Relaxed structures: Pm-3m TiIr3(110) on Pm-3m Ca3SnO(110)

3 cells of TiIr3(110) on 2 of Ca3SnO(110), with [1-11] along [1-10]; the film is strained by +2.2% and +2.2% in the plane and −0.9% along its normal. The learned potential PET-MAD placed the film on the substrate, for up to three pairs of terminations. DFT then relaxed up to 6 Å on each side of the interface, with the rest of the substrate held and the rest of the film rigid, and the same atoms of each slab alone.

The interface (42 Ca, 45 Ir, 14 O, 14 Sn and 15 Ti atoms), relaxed in r2SCAN+rVV10:
130
Lattice="0 6.8006 0 -9.6175 0 0 0 0 50.4" pbc="T T F"
Ca -7.22 5.445 7.13
Ca -2.411 5.445 7.13
Ca -4.812 3.309 8.44
Ca -0.003 3.309 8.44
O -7.22 3.603 8.484
O -2.411 3.603 8.484
Sn -4.813 6.731 8.535
Sn -0.004 6.731 8.535
Ca -7.214 1.62 9.972
Ca -2.405 1.62 9.972
Ca -7.214 5.021 10.314
Ca -2.405 5.021 10.314
Ca -4.81 0.031 11.877
Ca -0.001 0.031 11.877
Sn -4.811 3.364 11.894
Sn -0.003 3.364 11.894
O -7.216 6.799 11.907
O -2.408 6.799 11.907
Ca -7.213 1.7 13.565
Ca -2.404 1.7 13.565
Ca -7.213 5.101 13.565
Ca -2.404 5.101 13.565
Sn -4.809 0 15.266
Sn 0 0 15.266
O -7.213 3.4 15.266
Ca -4.809 3.4 15.266
O -2.404 3.4 15.266
Ca 0 3.4 15.266
Ca -7.213 1.7 16.966
Ca -2.404 1.7 16.966
Ca -7.213 5.101 16.966
Ca -2.404 5.101 16.966
O -7.213 0 18.666
Ca -4.809 0 18.666
O -2.404 0 18.666
Ca 0 0 18.666
Sn -4.809 3.4 18.666
Sn 0 3.4 18.666
Ca -7.213 1.7 20.366
Ca -2.404 1.7 20.366
Ca -7.213 5.101 20.366
Ca -2.404 5.101 20.366
Sn -4.809 0 22.066
Sn 0 0 22.066
O -7.213 3.4 22.066
Ca -4.809 3.4 22.066
O -2.404 3.4 22.066
Ca 0 3.4 22.066
Ca -7.213 1.7 23.766
Ca -2.404 1.7 23.766
Ca -7.213 5.101 23.766
Ca -2.404 5.101 23.766
Sn -4.808 3.367 25.446
Sn -0.005 3.366 25.438
O -2.395 6.786 25.446
Ca -4.81 0.041 25.501
Ca -0.008 0.039 25.469
O -7.229 6.779 25.452
Ca -7.214 4.919 26.937
Ca -2.384 4.956 26.989
Ca -7.279 1.672 27.384
Ca -2.423 1.693 27.375
O -7.245 3.519 28.697
O -2.426 3.52 28.702
Sn -4.86 0.049 28.867
Sn -0.122 0.077 28.986
Ca -4.817 3.239 29.206
Ca -0.001 3.227 29.38
Ca -7.326 5.457 29.88
Ca -2.578 5.404 30.006
Ir -3.821 0.973 31.329
Ir -8.571 0.917 31.37
Ir -5.165 5.369 31.438
Ir -0.27 5.401 31.428
Ir -2.179 2.974 31.474
Ir -6.901 3.061 31.455
Ir -6.163 0.777 32.696
Ti -1.314 0.798 32.737
Ir -9.313 3.107 32.688
Ti -4.538 3.088 32.743
Ir -2.85 5.35 32.8
Ti -7.676 5.315 32.865
Ir -8.517 0.793 34.048
Ir -3.692 0.825 34.039
Ir -6.901 3.073 34.05
Ir -2.082 3.075 34.046
Ir -5.282 5.346 34.067
Ir -0.481 5.351 34.075
Ti -6.095 0.807 35.383
Ir -1.296 0.816 35.402
Ti -9.314 3.069 35.401
Ir -4.498 3.076 35.408
Ir -7.691 5.344 35.424
Ti -2.891 5.354 35.427
Ir -8.502 0.812 36.746
Ir -3.692 0.811 36.747
Ir -6.898 3.078 36.747
Ir -2.091 3.079 36.746
Ir -5.296 5.345 36.746
Ir -0.486 5.345 36.747
Ir -6.099 0.811 38.092
Ti -1.289 0.811 38.092
Ir -9.305 3.078 38.092
Ti -4.495 3.078 38.092
Ti -7.7 5.345 38.092
Ir -2.893 5.345 38.092
Ir -8.498 0.812 39.447
Ir -3.692 0.81 39.447
Ir -6.898 3.077 39.447
Ir -2.087 3.079 39.447
Ir -5.293 5.346 39.447
Ir -0.486 5.344 39.447
Ti -6.1 0.812 40.748
Ti -9.306 3.079 40.748
Ti -2.894 5.346 40.748
Ir -1.288 0.812 40.771
Ir -4.494 3.079 40.771
Ir -7.7 5.346 40.771
Ir -8.501 0.806 42.189
Ir -3.687 0.816 42.19
Ir -6.893 3.083 42.19
Ir -2.09 3.073 42.189
Ir -5.295 5.34 42.189
Ir -0.481 5.35 42.19
Ir -6.094 0.809 43.288
Ti -1.284 0.812 43.257
Ir -9.3 3.076 43.288
Ti -4.49 3.079 43.257
Ti -7.696 5.346 43.257
Ir -2.888 5.343 43.288

The strained slab of Pm-3m TiIr3(110) alone (45 Ir and 15 Ti atoms), relaxed in r2SCAN+rVV10:
60
Lattice="0 6.8006 0 -9.6175 0 0 0 0 25.6" pbc="T T F"
Ir -8.562 0.757 6.92
Ir -3.666 0.868 6.921
Ir -2.151 3.024 6.92
Ir -6.872 3.135 6.921
Ir -5.357 5.29 6.92
Ir -0.46 5.402 6.921
Ir -6.114 0.812 8.106
Ti -1.307 0.814 8.129
Ir -9.32 3.079 8.106
Ti -4.512 3.08 8.129
Ti -7.718 5.347 8.129
Ir -2.908 5.346 8.106
Ir -8.516 0.812 9.479
Ir -3.711 0.814 9.479
Ir -6.917 3.08 9.479
Ir -2.104 3.079 9.479
Ir -5.31 5.346 9.479
Ir -0.505 5.347 9.479
Ti -6.115 0.813 10.823
Ir -1.305 0.813 10.826
Ti -9.321 3.08 10.822
Ir -4.511 3.08 10.826
Ir -7.717 5.346 10.826
Ti -2.909 5.347 10.823
Ir -8.519 0.813 12.158
Ir -3.709 0.812 12.159
Ir -6.915 3.079 12.159
Ir -2.108 3.08 12.158
Ir -5.314 5.346 12.158
Ir -0.503 5.346 12.159
Ir -6.116 0.812 13.504
Ti -1.306 0.812 13.504
Ir -9.322 3.079 13.504
Ti -4.512 3.079 13.504
Ti -7.718 5.346 13.504
Ir -2.91 5.346 13.504
Ir -8.515 0.813 14.859
Ir -3.709 0.811 14.859
Ir -6.915 3.078 14.859
Ir -2.104 3.08 14.859
Ir -5.31 5.347 14.859
Ir -0.503 5.345 14.859
Ti -6.117 0.813 16.16
Ir -1.305 0.813 16.183
Ti -9.323 3.08 16.16
Ir -4.511 3.08 16.183
Ir -7.717 5.347 16.183
Ti -2.911 5.347 16.16
Ir -8.518 0.808 17.601
Ir -3.704 0.817 17.602
Ir -6.91 3.084 17.602
Ir -2.107 3.074 17.601
Ir -5.312 5.341 17.601
Ir -0.498 5.351 17.602
Ir -6.111 0.811 18.7
Ti -1.301 0.814 18.669
Ir -9.317 3.077 18.7
Ti -4.507 3.08 18.669
Ti -7.713 5.347 18.669
Ir -2.905 5.344 18.7

The interface (42 Ca, 45 Ir, 14 O, 14 Sn and 15 Ti atoms), relaxed in r2SCAN+rVV10:
130
Lattice="0 6.8006 0 -9.6175 0 0 0 0 50.4" pbc="T T F"
Ca -7.22 5.445 7.07
Ca -2.411 5.445 7.07
Ca -4.812 3.309 8.38
Ca -0.003 3.309 8.38
O -7.22 3.603 8.424
O -2.411 3.603 8.424
Sn -4.813 6.731 8.475
Sn -0.004 6.731 8.475
Ca -7.214 1.62 9.912
Ca -2.405 1.62 9.912
Ca -7.214 5.021 10.254
Ca -2.405 5.021 10.254
Ca -4.81 0.031 11.817
Ca -0.001 0.031 11.817
Sn -4.811 3.364 11.834
Sn -0.003 3.364 11.834
O -7.216 6.799 11.847
O -2.408 6.799 11.847
Ca -7.213 1.7 13.505
Ca -2.404 1.7 13.505
Ca -7.213 5.101 13.505
Ca -2.404 5.101 13.505
Sn -4.809 0 15.206
Sn 0 0 15.206
O -7.213 3.4 15.206
Ca -4.809 3.4 15.206
O -2.404 3.4 15.206
Ca 0 3.4 15.206
Ca -7.213 1.7 16.906
Ca -2.404 1.7 16.906
Ca -7.213 5.101 16.906
Ca -2.404 5.101 16.906
O -7.213 0 18.606
Ca -4.809 0 18.606
O -2.404 0 18.606
Ca 0 0 18.606
Sn -4.809 3.4 18.606
Sn 0 3.4 18.606
Ca -7.213 1.7 20.306
Ca -2.404 1.7 20.306
Ca -7.213 5.101 20.306
Ca -2.404 5.101 20.306
Sn -4.809 0 22.006
Sn 0 0 22.006
O -7.213 3.4 22.006
Ca -4.809 3.4 22.006
O -2.404 3.4 22.006
Ca 0 3.4 22.006
Ca -7.213 1.7 23.706
Ca -2.404 1.7 23.706
Ca -7.213 5.101 23.706
Ca -2.404 5.101 23.706
Ca -0.027 0.031 25.433
Ca -4.787 0.055 25.41
Sn -4.772 3.366 25.395
Sn -0.043 3.368 25.411
O -2.412 6.747 25.408
O -7.208 6.798 25.354
Ca -7.172 4.961 26.859
Ca -2.432 4.993 26.944
Ca -7.228 1.669 27.205
Ca -2.458 1.702 27.473
O -7.254 3.505 28.526
Sn 0.001 0.087 28.735
Sn -4.893 6.722 28.762
Ca -9.521 3.301 29.098
O -2.339 3.397 29.241
Ca -4.998 3.076 29.331
Ca -7.372 5.348 29.824
Ca -2.436 5.637 29.877
Ti -2.201 2.989 31.338
Ir -3.774 0.88 31.424
Ir -0.297 5.463 31.477
Ti -8.549 0.977 31.572
Ir -6.908 3.15 31.649
Ti -5.184 5.451 31.701
Ir -1.377 0.889 32.624
Ir -9.384 3.179 32.606
Ir -4.441 3.154 32.618
Ir -6.123 0.886 32.684
Ir -2.822 5.373 32.693
Ir -7.649 5.447 32.755
Ir -8.538 0.88 34.071
Ti -3.68 0.875 34.114
Ir -2.088 3.146 34.051
Ti -6.908 3.163 34.145
Ir -5.276 5.403 34.137
Ti -0.503 5.431 34.161
Ir -6.094 0.898 35.403
Ir -1.295 0.882 35.398
Ir -4.487 3.134 35.407
Ir -9.312 3.161 35.386
Ir -7.704 5.422 35.431
Ir -2.878 5.414 35.425
Ti -8.499 0.883 36.756
Ir -3.692 0.883 36.756
Ti -2.088 3.15 36.756
Ir -6.898 3.15 36.756
Ti -5.294 5.417 36.756
Ir -0.486 5.417 36.756
Ir -6.094 0.883 38.102
Ir -1.287 0.884 38.101
Ir -9.3 3.15 38.102
Ir -4.493 3.151 38.101
Ir -7.698 5.417 38.101
Ir -2.888 5.417 38.102
Ir -8.499 0.882 39.436
Ir -2.088 3.149 39.436
Ir -5.294 5.415 39.436
Ti -3.692 0.885 39.461
Ti -6.898 3.152 39.461
Ti -0.486 5.419 39.461
Ir -6.099 0.875 40.786
Ir -1.281 0.89 40.784
Ir -9.305 3.142 40.786
Ir -4.487 3.157 40.784
Ir -7.692 5.424 40.784
Ir -2.893 5.409 40.786
Ti -8.495 0.89 42.147
Ti -2.083 3.157 42.147
Ti -5.289 5.424 42.147
Ir -3.687 0.885 42.16
Ir -6.893 3.152 42.16
Ir -0.481 5.418 42.16
Ir -6.122 0.842 43.361
Ir -1.252 0.925 43.357
Ir -9.328 3.109 43.361
Ir -4.457 3.192 43.357
Ir -2.917 5.375 43.361
Ir -7.663 5.459 43.357

The strained slab of Pm-3m TiIr3(110) alone (45 Ir and 15 Ti atoms), relaxed in r2SCAN+rVV10:
60
Lattice="0 6.8006 0 -9.6175 0 0 0 0 25.6" pbc="T T F"
Ti -8.509 0.884 6.916
Ir -3.7 0.883 6.925
Ir -6.906 3.15 6.925
Ti -2.097 3.15 6.916
Ti -5.303 5.417 6.916
Ir -0.495 5.417 6.925
Ir -6.112 0.875 8.005
Ir -1.289 0.89 8.005
Ir -9.318 3.142 8.005
Ir -4.495 3.156 8.005
Ir -7.701 5.423 8.005
Ir -2.907 5.409 8.005
Ir -8.51 0.882 9.395
Ir -2.098 3.149 9.395
Ir -5.304 5.416 9.395
Ti -3.702 0.883 9.452
Ti -6.907 3.15 9.452
Ti -0.496 5.417 9.452
Ir -6.109 0.884 10.755
Ir -1.294 0.881 10.755
Ir -4.5 3.147 10.755
Ir -9.315 3.151 10.755
Ir -7.706 5.414 10.755
Ir -2.903 5.418 10.755
Ti -8.51 0.882 12.096
Ir -3.703 0.883 12.096
Ir -6.908 3.15 12.096
Ti -2.098 3.149 12.096
Ti -5.304 5.416 12.096
Ir -0.497 5.416 12.096
Ir -6.104 0.883 13.442
Ir -1.297 0.883 13.441
Ir -9.31 3.15 13.442
Ir -4.503 3.15 13.441
Ir -7.709 5.417 13.441
Ir -2.898 5.416 13.442
Ir -8.51 0.881 14.776
Ti -3.702 0.885 14.801
Ir -2.098 3.148 14.776
Ti -6.908 3.152 14.801
Ir -5.304 5.415 14.776
Ti -0.496 5.418 14.801
Ir -6.109 0.875 16.126
Ir -1.291 0.89 16.124
Ir -9.315 3.142 16.126
Ir -4.497 3.157 16.124
Ir -7.703 5.424 16.124
Ir -2.903 5.408 16.126
Ti -8.505 0.89 17.487
Ir -3.697 0.884 17.5
Ir -6.903 3.151 17.5
Ti -2.094 3.157 17.487
Ti -5.3 5.424 17.487
Ir -0.491 5.418 17.5
Ir -6.133 0.841 18.701
Ir -1.262 0.925 18.697
Ir -9.338 3.108 18.701
Ir -4.468 3.191 18.697
Ir -2.927 5.375 18.701
Ir -7.673 5.458 18.697
